Relaxed surfaces of Ga23P11As12Si2 (Cm)

Miller indices refer to the conventional cell with roughly a = 13.7 Å, b = 7.9 Å, c = 19.3 Å, beta = 90.0°. A slab's termination, or an adsorbate's site, needn't be the most stable one. Unless it was free, the lattice is the bulk crystal's, which may come from another functional.

A (010) slab (36 As, 69 Ga, 33 P and 6 Si atoms), relaxed in r2SCAN with the first 48 atoms held:
144
Lattice="13.6147 0 0 -0.0018 19.2471 0 0 0 23.83" pbc="T T F"
Ga 6.807 0.001 10.902
P 13.611 2.34 10.902
P 6.808 2.357 10.902
Ga 4.539 3.112 10.902
Ga 11.357 3.138 10.902
As 4.533 5.566 10.902
As 11.345 5.604 10.902
Ga 2.259 6.414 10.902
Ga 9.049 6.419 10.902
P 2.287 8.779 10.902
Si 9.048 8.789 10.902
Ga 0.041 9.545 10.902
Si 6.815 9.534 10.902
As 6.785 11.934 10.902
As 13.604 11.986 10.902
Ga 11.332 12.84 10.902
Ga 4.522 12.86 10.902
P 4.548 15.206 10.902
P 11.345 15.196 10.902
Ga 2.265 15.93 10.902
Ga 9.075 15.946 10.902
As 2.268 18.386 10.902
As 9.074 18.395 10.902
Ga 13.611 19.237 10.902
P 5.686 8.813 12.808
Ga 3.405 0.001 12.869
Ga 10.213 0.001 12.867
P 3.406 2.364 12.871
P 10.214 2.364 12.864
Ga 1.129 3.1 12.859
Ga 7.937 3.1 12.877
As 1.139 5.537 12.865
As 7.947 5.537 12.871
Ga 5.692 6.415 12.852
Ga 12.5 6.415 12.884
P 12.494 8.813 12.928
Ga 3.371 9.539 12.866
Ga 10.179 9.539 12.87
As 3.418 11.991 12.856
As 10.225 11.991 12.88
Ga 1.147 12.81 12.862
Ga 7.955 12.81 12.874
P 1.127 15.174 12.877
P 7.935 15.174 12.859
Ga 5.673 15.952 12.871
Ga 12.48 15.952 12.865
As 5.672 18.394 12.867
As 12.48 18.394 12.869
As 4.686 5.67 6.708
As 11.486 5.656 6.68
Si 2.349 8.961 6.665
As 6.934 12.054 6.66
As 2.405 18.483 6.672
As 9.216 18.457 6.683
P 9.173 8.854 6.8
As 0.112 11.94 6.755
P 0.097 2.448 6.866
P 6.904 2.427 6.851
P 4.638 15.285 6.856
P 11.459 15.271 6.852
Ga 7.115 0.182 7.349
Ga 2.553 6.657 7.322
Ga 0.307 0.199 7.355
Ga 11.649 3.362 7.446
Ga 9.377 6.61 7.359
Ga 7.138 9.769 7.448
Ga 4.845 13.035 7.351
Ga 11.646 13.032 7.384
Ga 2.574 16.194 7.436
Ga 9.381 16.16 7.444
Ga 4.856 3.369 7.451
Si 0.353 9.723 7.502
Ga 12.469 6.389 8.832
Ga 7.897 12.779 8.82
Ga 3.359 19.22 8.839
Ga 10.168 19.221 8.842
Ga 1.115 3.095 8.916
Ga 7.92 3.087 8.893
As 1.132 5.539 8.919
As 7.918 5.527 8.926
Ga 5.643 6.397 8.865
P 12.474 8.796 8.923
Ga 3.324 9.533 8.875
Ga 10.153 9.514 8.884
As 3.395 11.98 8.938
As 10.183 11.963 8.921
Ga 1.119 12.803 8.875
P 1.106 15.17 8.949
Ga 5.657 15.936 8.901
Ga 12.462 15.933 8.904
As 5.648 18.379 8.927
As 12.454 18.377 8.924
P 3.381 2.341 8.959
P 10.187 2.345 8.965
P 5.656 8.806 9.038
P 7.91 15.15 8.97
P 6.779 2.325 14.812
P 13.585 2.334 14.802
As 11.314 5.545 14.847
As 4.504 5.568 14.837
P 9.042 8.749 14.824
Si 2.206 8.765 14.833
Si 0 9.541 14.814
Ga 6.798 9.528 14.849
As 13.584 11.93 14.848
As 6.78 11.971 14.841
P 4.511 15.176 14.802
P 11.322 15.178 14.807
As 2.243 18.377 14.846
As 9.049 18.37 14.839
Ga 4.529 3.116 14.859
Ga 11.327 3.092 14.863
Ga 2.195 6.384 14.945
Ga 9.02 6.377 14.935
Ga 4.489 12.811 14.933
Ga 11.291 12.815 14.937
Ga 2.251 15.928 14.863
Ga 9.054 15.92 14.857
Ga 6.759 19.209 14.937
Ga 13.57 19.216 14.933
Ga 1.417 3.331 16.343
Ga 8.236 3.349 16.328
Ga 10.482 9.805 16.287
Ga 5.965 16.187 16.331
Ga 12.776 16.191 16.328
Ga 3.717 0.199 16.412
Ga 10.518 0.186 16.413
Ga 5.977 6.63 16.406
Ga 12.842 6.582 16.367
Ga 3.678 9.792 16.371
Ga 1.484 12.985 16.435
Ga 8.241 13.032 16.418
P 12.61 8.902 16.73
P 10.303 2.438 16.904
P 3.502 2.451 16.897
P 5.785 8.889 16.878
P 1.212 15.243 16.885
P 8.035 15.282 16.905
As 1.269 5.599 17.136
As 8.07 5.641 17.098
As 3.601 12.105 17.13
As 10.346 12.071 17.102
As 5.807 18.473 17.105
As 12.619 18.478 17.102

A (010) slab (36 As, 69 Ga, 33 P and 6 Si atoms), relaxed in r2SCAN:
144
Lattice="13.6147 0 0 -0.0018 19.2471 0 0 0 25.7541" pbc="T T F"
As 8.046 5.562 6.586
As 12.601 18.443 6.647
As 3.519 12.036 6.659
P 10.282 2.45 6.899
P 1.193 15.263 6.891
P 5.783 8.895 7.079
Ga 10.591 0.239 7.34
Ga 1.484 13.053 7.337
Ga 8.248 3.359 7.441
Ga 6.105 6.626 7.398
Ga 3.703 9.82 7.501
Ga 12.796 16.21 7.452
As 11.462 5.649 8.621
Si 9.085 8.906 8.609
As 2.39 18.443 8.627
Ga 9.159 6.494 8.721
As 6.874 11.942 8.674
Ga 0.105 0.034 8.779
P 0.028 2.374 8.766
As 4.466 5.506 8.833
As 13.519 11.913 8.821
Ga 4.606 12.883 8.804
P 4.577 15.223 8.761
As 9.003 18.343 8.824
Ga 11.432 3.202 8.909
P 2.186 8.716 8.925
Ga 2.346 16.003 8.906
P 6.755 2.325 8.98
Si 6.866 9.576 8.983
P 11.286 15.156 8.968
Ga 6.887 0.05 9.367
Ga 4.649 3.193 9.445
Ga 2.338 6.449 9.375
Ga 11.404 12.88 9.368
Ga 9.184 16.036 9.439
Ga 0.12 9.616 9.475
Ga 0.927 2.934 10.81
As 7.95 5.549 10.782
Ga 12.26 6.275 10.793
P 5.634 8.784 10.845
Ga 9.957 9.356 10.781
As 3.385 11.972 10.79
Ga 7.739 12.68 10.797
Ga 5.463 15.783 10.818
As 12.473 18.38 10.799
Ga 3.184 19.101 10.782
P 10.176 2.341 10.865
Ga 5.686 6.404 10.921
Ga 1.113 12.789 10.912
P 1.09 15.145 10.874
Ga 10.204 19.235 10.925
P 3.246 2.243 10.985
Ga 7.943 3.123 11.012
As 0.948 5.405 10.958
Ga 3.361 9.542 10.986
As 10.038 11.852 10.975
P 7.776 15.067 10.967
Ga 12.484 15.955 10.996
As 5.495 18.262 10.958
P 12.323 8.7 11.058
P 6.72 2.281 12.877
P 13.521 2.283 12.877
Ga 11.252 3.033 12.877
Ga 4.46 3.064 12.877
As 4.468 5.538 12.877
As 11.237 5.495 12.877
Ga 2.148 6.356 12.877
Ga 8.951 6.351 12.877
Si 2.126 8.733 12.877
P 8.995 8.715 12.877
Ga 6.742 9.471 12.877
Si 13.502 9.463 12.877
As 6.698 11.924 12.877
As 13.513 11.877 12.877
Ga 4.407 12.755 12.877
Ga 11.234 12.787 12.877
P 4.439 15.116 12.877
P 11.268 15.142 12.877
Ga 2.17 15.86 12.877
Ga 8.982 15.865 12.877
As 2.171 18.321 12.877
As 9.014 18.331 12.877
Ga 6.722 19.169 12.877
Ga 13.501 19.17 12.877
Ga 7.943 3.123 14.742
P 12.323 8.7 14.696
P 3.246 2.243 14.769
As 0.948 5.405 14.796
Ga 5.686 6.404 14.833
Ga 3.361 9.542 14.768
As 10.038 11.852 14.779
Ga 1.113 12.789 14.843
P 7.776 15.067 14.787
Ga 12.484 15.955 14.758
As 5.495 18.262 14.796
Ga 10.204 19.235 14.829
P 10.176 2.341 14.889
Ga 0.927 2.934 14.944
P 5.634 8.784 14.91
P 1.09 15.145 14.881
Ga 5.463 15.783 14.936
As 7.95 5.549 14.972
Ga 12.26 6.275 14.961
Ga 9.957 9.356 14.973
As 3.385 11.972 14.964
Ga 7.739 12.68 14.957
As 12.473 18.38 14.955
Ga 3.184 19.101 14.972
Ga 4.649 3.193 16.309
Ga 0.12 9.616 16.28
Ga 9.184 16.036 16.315
Ga 6.887 0.05 16.387
Ga 2.338 6.449 16.379
Ga 11.404 12.88 16.386
P 6.755 2.325 16.774
Ga 11.432 3.202 16.845
P 2.186 8.716 16.829
Si 6.866 9.576 16.771
P 11.286 15.156 16.786
Ga 2.346 16.003 16.848
As 4.466 5.506 16.921
As 13.519 11.913 16.933
As 9.003 18.343 16.93
Ga 0.105 0.034 16.976
P 0.028 2.374 16.988
Ga 9.159 6.494 17.033
Ga 4.606 12.883 16.95
P 4.577 15.223 16.993
As 11.462 5.649 17.133
Si 9.085 8.906 17.145
As 6.874 11.942 17.08
As 2.39 18.443 17.127
Ga 8.248 3.359 18.313
Ga 3.703 9.82 18.253
Ga 12.796 16.21 18.302
Ga 10.591 0.239 18.414
Ga 6.105 6.626 18.356
Ga 1.484 13.053 18.417
P 5.783 8.895 18.675
P 10.282 2.45 18.855
P 1.193 15.263 18.863
As 3.519 12.036 19.095
As 12.601 18.443 19.108
As 8.046 5.562 19.168

A (310) slab (36 As, 69 Ga, 33 P and 6 Si atoms), relaxed in r2SCAN with the first 48 atoms held:
144
Lattice="13.6193 0 0 -0.0009 19.2471 0 0 0 23.8355" pbc="T T F"
Ga 3.407 0.002 10.941
P 10.215 2.341 10.946
P 3.405 2.364 10.939
Ga 5.677 3.113 10.942
Ga 12.476 3.1 10.943
As 12.487 5.537 10.937
As 5.674 5.566 10.947
Ga 7.942 6.415 10.917
P 7.902 8.813 10.901
Ga 10.237 9.546 10.907
As 3.425 11.991 10.936
Ga 12.487 12.81 10.928
P 5.682 15.207 10.933
Ga 1.137 15.946 10.943
Ga 7.949 15.952 10.943
As 1.136 18.395 10.944
As 7.946 18.395 10.941
Ga 10.215 19.237 10.944
Ga 1.123 6.419 10.966
Si 1.123 8.79 10.967
Ga 3.392 9.539 10.971
As 10.211 11.987 10.951
Ga 5.669 12.861 10.956
P 12.49 15.175 10.952
Ga 0.003 0.001 12.909
Ga 6.814 0.002 12.907
P 0.003 2.357 12.908
P 6.817 2.364 12.908
Ga 2.278 3.1 12.917
Ga 9.088 3.138 12.899
As 2.277 5.537 12.905
As 9.082 5.605 12.908
Ga 4.537 6.415 12.917
Ga 11.376 6.415 12.899
P 4.551 8.78 12.893
P 11.411 8.813 12.926
Si 0.007 9.535 12.901
Ga 6.795 9.539 12.935
As 13.611 11.935 12.927
As 6.809 11.991 12.889
Ga 2.285 12.81 12.899
Ga 9.076 12.841 12.919
P 2.262 15.175 12.909
P 9.082 15.197 12.907
Ga 4.541 15.93 12.91
Ga 11.35 15.952 12.906
As 4.542 18.387 12.908
As 11.353 18.395 12.908
As 5.509 5.605 6.718
As 12.358 5.659 6.732
As 3.278 12.044 6.726
As 10.097 12.101 6.705
As 0.998 18.482 6.711
As 7.813 18.465 6.721
Si 7.664 8.978 6.815
P 3.303 2.427 6.904
P 10.126 2.441 6.913
P 1.087 8.862 6.931
P 5.606 15.228 6.931
P 12.39 15.321 6.897
Ga 3.092 0.188 7.401
Ga 9.912 0.191 7.405
Ga 0.841 6.616 7.425
Ga 7.575 6.656 7.39
Ga 5.375 12.974 7.413
Ga 12.179 13.076 7.386
Ga 5.36 3.333 7.493
Ga 12.187 3.367 7.49
Ga 3.15 9.761 7.518
Ga 9.83 9.797 7.463
Ga 0.837 16.202 7.487
Ga 7.658 16.175 7.494
Ga 2.293 3.111 8.939
As 9.084 5.552 8.935
Ga 4.608 6.388 8.874
Ga 11.373 6.407 8.886
Si 6.839 9.509 8.918
As 0.015 11.976 8.938
Ga 2.305 12.806 8.879
Ga 9.144 12.779 8.862
Ga 4.555 15.931 8.939
Ga 0.046 19.222 8.876
Ga 6.855 19.219 8.878
P 0.032 2.343 9.006
P 6.841 2.335 9.007
Ga 9.103 3.106 8.954
As 2.31 5.559 8.996
P 11.355 8.785 8.951
Ga 0.003 9.519 8.97
As 6.838 11.91 9.013
P 2.297 15.175 9.003
P 9.105 15.152 9.018
Ga 11.369 15.92 8.951
As 4.567 18.376 8.965
As 11.378 18.37 8.977
P 4.648 8.786 9.063
P 10.246 2.344 14.838
P 1.115 8.797 14.8
Ga 3.412 9.559 14.81
P 12.518 15.179 14.847
P 3.43 2.325 14.862
Ga 5.689 3.071 14.907
Ga 12.507 3.1 14.898
As 5.718 5.511 14.875
As 12.508 5.552 14.89
Ga 1.174 6.392 14.924
Si 8.016 8.734 14.894
As 3.41 11.986 14.891
As 10.268 11.969 14.886
Ga 5.694 12.804 14.91
P 5.704 15.17 14.861
Ga 1.156 15.938 14.903
Ga 7.966 15.928 14.901
As 1.161 18.382 14.888
As 7.973 18.376 14.887
Ga 7.995 6.355 15.01
Ga 10.273 9.529 14.958
Ga 12.534 12.82 14.999
Ga 3.452 19.207 14.978
Ga 10.261 19.221 14.964
Si 6.526 9.75 16.289
Ga 8.805 3.334 16.387
Ga 1.975 3.384 16.362
Ga 4.274 6.617 16.413
Ga 13.313 9.779 16.405
Ga 8.769 12.988 16.439
Ga 4.243 16.189 16.379
Ga 11.041 16.169 16.376
Ga 6.51 0.19 16.461
Ga 13.316 0.2 16.461
Ga 11.047 6.596 16.482
Ga 1.951 13.046 16.472
P 6.724 2.439 16.949
P 13.53 2.461 16.948
P 4.524 8.923 16.852
P 8.965 15.244 16.949
P 11.295 8.847 17.005
P 2.173 15.292 16.955
As 2.144 5.715 17.107
As 6.635 11.959 17.075
As 4.409 18.474 17.147
As 11.207 18.473 17.132
As 8.966 5.601 17.178
As 13.483 12.071 17.163

A (11-4) slab (36 As, 69 Ga, 33 P and 6 Si atoms), relaxed in r2SCAN with the first 48 atoms held:
144
Lattice="7.8613 0 0 0.0088 33.3532 0 0 0 23.8718" pbc="T T F"
Ga -0.001 0.001 10.913
Ga 3.932 -0.001 10.911
P 5.901 4.146 10.948
Ga 3.943 11.097 10.9
Ga 7.856 11.121 10.917
Si 1.945 15.28 10.947
P 5.942 15.318 10.946
As 5.909 20.808 10.934
Ga 3.946 22.213 10.923
Ga 7.857 22.246 10.909
P 1.982 26.382 10.935
P 1.963 4.133 10.968
Ga 0.011 5.514 10.967
Ga 3.923 5.492 10.998
As 1.964 9.702 10.953
As 5.904 9.683 10.976
Si 0.012 16.622 10.983
Ga 3.909 16.642 10.992
As 1.963 20.825 10.951
P 5.894 26.365 10.962
Ga 3.94 27.745 10.985
Ga 7.867 27.732 11.003
As 1.973 31.935 10.954
As 5.906 31.934 10.954
As 0.002 1.361 12.918
As 3.932 1.357 12.926
Ga 1.965 2.776 12.887
Ga 5.899 2.781 12.877
P 0.003 6.922 12.91
P 3.934 6.921 12.918
As 0.007 12.46 12.938
As 3.935 12.503 12.886
Ga 1.946 13.911 12.883
Ga 5.926 13.901 12.881
P 3.952 18.036 12.907
P 7.849 18.014 12.851
Ga 2.007 19.395 12.93
As 0.026 23.606 12.911
Ga 1.96 25.039 12.859
Ga 5.919 25.002 12.895
P 0.008 29.157 12.935
P 3.94 29.161 12.911
Ga 5.904 30.522 12.948
Ga 1.969 8.284 12.955
Ga 5.899 8.286 12.972
Ga 5.874 19.42 12.955
As 3.919 23.58 12.962
Ga 1.974 30.521 12.954
As 5.894 3.881 6.749
Si 5.829 9.651 6.701
As 1.982 14.993 6.672
As 5.894 15.002 6.736
As 1.974 26.116 6.74
As 1.958 3.876 6.756
As 5.902 26.112 6.751
P 1.961 20.768 6.92
P 5.913 20.798 6.872
P 1.972 31.905 6.905
P 5.906 31.909 6.901
P 2.084 9.8 7.02
Ga 3.925 5.095 7.397
Ga 7.857 5.107 7.396
Ga 0.023 16.17 7.378
Ga 3.922 16.218 7.378
Ga 0.007 27.328 7.397
Ga 3.938 27.334 7.391
Ga 7.821 10.794 7.489
Ga 0.007 21.897 7.511
Ga 3.937 21.871 7.527
Ga 0.009 33.015 7.517
Ga 3.939 33.011 7.519
Si 4.015 10.786 7.572
Ga 5.843 8.411 8.834
As 7.838 6.953 8.939
Ga 1.985 8.346 8.907
Ga 1.98 19.457 8.9
Ga 5.897 19.494 8.85
Ga 1.971 30.597 8.88
Ga 5.907 30.602 8.875
P 3.93 1.429 9.028
P 7.86 1.429 9.029
Ga 1.964 2.78 8.978
Ga 5.896 2.782 8.97
As 3.93 6.898 8.986
P 0.021 12.539 9.021
P 3.932 12.542 8.979
Ga 1.941 13.932 8.951
Ga 5.942 13.887 8.951
As 3.955 18.045 8.952
As 7.851 18 9.007
P 0.008 23.668 9.023
P 3.937 23.654 9.042
Ga 1.976 25.009 8.958
Ga 5.899 25.007 8.97
As 7.867 29.148 8.974
As 3.942 29.158 8.961
As 1.967 4.188 14.896
As 5.898 4.191 14.891
Ga 0.004 5.639 14.936
Ga 3.931 5.639 14.944
P 1.974 9.72 14.852
P 5.895 9.699 14.876
Ga 3.945 11.067 14.917
As 1.976 15.299 14.914
As 5.896 15.307 14.892
Ga 0.01 16.727 14.915
Ga 3.931 16.754 14.947
P 2.01 20.869 14.856
Si 5.886 20.869 14.871
Si 3.929 22.152 14.894
As 1.97 26.449 14.873
As 5.898 26.429 14.901
Ga 3.938 27.889 14.941
P 1.974 31.949 14.857
P 5.905 31.947 14.854
Ga 7.869 33.298 14.945
Ga 7.855 11.046 14.956
Ga 7.866 22.208 14.966
Ga 7.862 27.885 14.961
Ga 3.941 33.295 14.954
Ga 1.966 2.299 16.398
Ga 5.898 2.301 16.394
Ga 1.975 8.022 16.434
Ga 1.968 13.417 16.405
Ga 5.903 13.411 16.396
Ga 2.015 19.122 16.45
Ga 5.931 24.506 16.354
Ga 1.93 24.569 16.362
Ga 1.971 30.257 16.44
Ga 5.904 30.258 16.441
Ga 5.891 8.002 16.451
Ga 5.858 19.154 16.47
P 3.904 23.352 16.809
P 0 1.169 16.974
P 3.933 1.172 16.978
P 0.004 12.288 16.978
P 3.936 12.284 16.953
P 0.029 23.442 17.02
As 0.01 6.82 17.115
As 3.925 6.809 17.13
As 0.008 17.954 17.053
As 3.938 29.059 17.122
As 7.868 29.065 17.138
As 3.936 17.885 17.156

A (102) slab (36 As, 69 Ga, 33 P and 6 Si atoms), relaxed in r2SCAN with the first 48 atoms held:
144
Lattice="7.864 0 0 0 33.3436 0 0 0 23.8811" pbc="T T F"
P 0 1.376 10.94
Ga 1.964 2.7 10.934
Ga 5.9 2.7 10.934
As 0 6.871 10.919
Ga 1.963 13.84 10.913
Ga 5.901 13.84 10.913
As 0 18.024 10.937
As 3.932 18.028 10.944
P 0 23.587 10.944
P 3.932 23.574 10.933
Ga 1.975 24.937 10.899
Ga 5.889 24.937 10.899
As 3.932 29.14 10.949
Si 3.932 1.344 10.975
As 3.932 6.91 10.955
Ga 1.972 8.331 10.959
Ga 5.892 8.331 10.959
P 0 12.478 10.951
P 3.932 12.492 10.953
Ga 1.967 19.449 10.985
Ga 5.897 19.449 10.985
As 0 29.166 10.977
Ga 1.982 30.577 10.973
Ga 5.882 30.577 10.973
As 1.954 4.154 12.909
As 5.91 4.154 12.909
P 1.957 9.68 12.902
P 5.907 9.68 12.902
Ga 3.932 11.045 12.861
Ga 0 11.057 12.873
As 1.967 15.25 12.908
As 5.897 15.25 12.908
Ga 0 16.66 12.942
P 1.969 20.813 12.914
P 5.894 20.813 12.914
Ga 0 22.17 12.871
Ga 3.932 22.193 12.886
As 1.969 26.352 12.884
As 5.895 26.352 12.884
P 2.026 31.956 12.934
P 5.838 31.956 12.934
Ga 0 33.328 12.862
Si 3.932 33.295 12.872
Ga 3.932 5.548 12.964
Ga 0 5.557 12.982
Ga 3.932 16.667 12.951
Ga 0 27.762 12.968
Ga 3.932 27.773 12.954
As 3.932 12.368 6.746
As 0 23.497 6.741
As 3.932 23.504 6.745
As 0 1.286 6.763
As 3.932 1.352 6.79
Si 0 6.534 6.802
As 0 12.362 6.753
P 3.932 6.733 6.9
P 0 17.835 6.88
P 3.932 17.836 6.887
P 0 28.903 6.879
P 3.932 28.932 6.883
Ga 1.966 13.552 7.426
Ga 5.898 13.552 7.426
Ga 1.962 24.691 7.428
Ga 5.902 24.691 7.428
Ga 1.939 2.512 7.466
Ga 5.925 2.512 7.466
Ga 1.937 7.775 7.472
Ga 5.927 7.775 7.472
Ga 1.964 18.956 7.461
Ga 5.9 18.956 7.461
Ga 1.955 30.052 7.456
Ga 5.909 30.052 7.456
Ga 0 0.067 8.923
Ga 3.932 0.074 8.936
Si 0 5.525 8.889
Ga 3.932 5.536 8.906
As 1.975 9.73 8.945
As 5.889 9.73 8.945
Ga 0 11.16 8.933
Ga 3.932 11.183 8.934
Ga 0 16.598 8.906
Ga 3.932 16.6 8.914
Ga 0 22.299 8.915
Ga 3.932 22.287 8.906
Ga 0 27.728 8.93
Ga 3.932 27.723 8.914
As 1.967 31.954 8.937
As 5.897 31.954 8.937
P 1.966 15.261 9.005
P 5.898 15.261 9.005
As 1.963 20.852 8.965
As 5.901 20.852 8.965
P 1.965 26.383 9.019
P 5.899 26.383 9.019
P 1.902 4.202 9.073
P 5.961 4.202 9.073
P 3.932 6.983 14.849
P 0 18.094 14.832
P 3.932 18.096 14.839
P 3.932 29.255 14.823
As 0 1.348 14.907
As 3.932 1.308 14.856
Ga 1.961 2.799 14.946
Ga 5.903 2.799 14.946
P 0 6.99 14.858
Ga 1.968 8.335 14.899
Ga 5.896 8.335 14.899
As 0 12.469 14.903
As 3.932 12.464 14.894
Ga 1.965 19.438 14.887
Ga 5.899 19.438 14.887
As 0 23.558 14.907
As 3.932 23.597 14.937
Ga 1.944 25.008 14.928
Ga 5.92 25.008 14.928
Si 0 29.285 14.864
Ga 1.991 30.59 14.938
Ga 5.873 30.59 14.938
Ga 1.967 13.909 14.983
Ga 5.897 13.909 14.983
Ga 0 5.181 16.333
Ga 3.932 5.2 16.341
Ga 0 16.322 16.346
Ga 3.932 16.323 16.35
Si 0 27.512 16.267
Ga 3.932 27.502 16.315
Ga 0 10.654 16.484
Ga 3.932 10.657 16.483
Ga 0 21.742 16.492
Ga 3.932 21.751 16.492
Ga 0 32.888 16.505
Ga 3.932 32.899 16.527
P 1.975 4.072 16.946
P 5.889 4.072 16.946
P 1.871 26.395 16.881
P 5.993 26.395 16.881
P 1.966 15.223 16.961
P 5.898 15.223 16.961
As 1.968 9.437 17.124
As 5.896 9.437 17.124
As 1.968 20.532 17.123
As 5.896 20.532 17.123
As 1.978 31.698 17.174
As 5.886 31.698 17.174
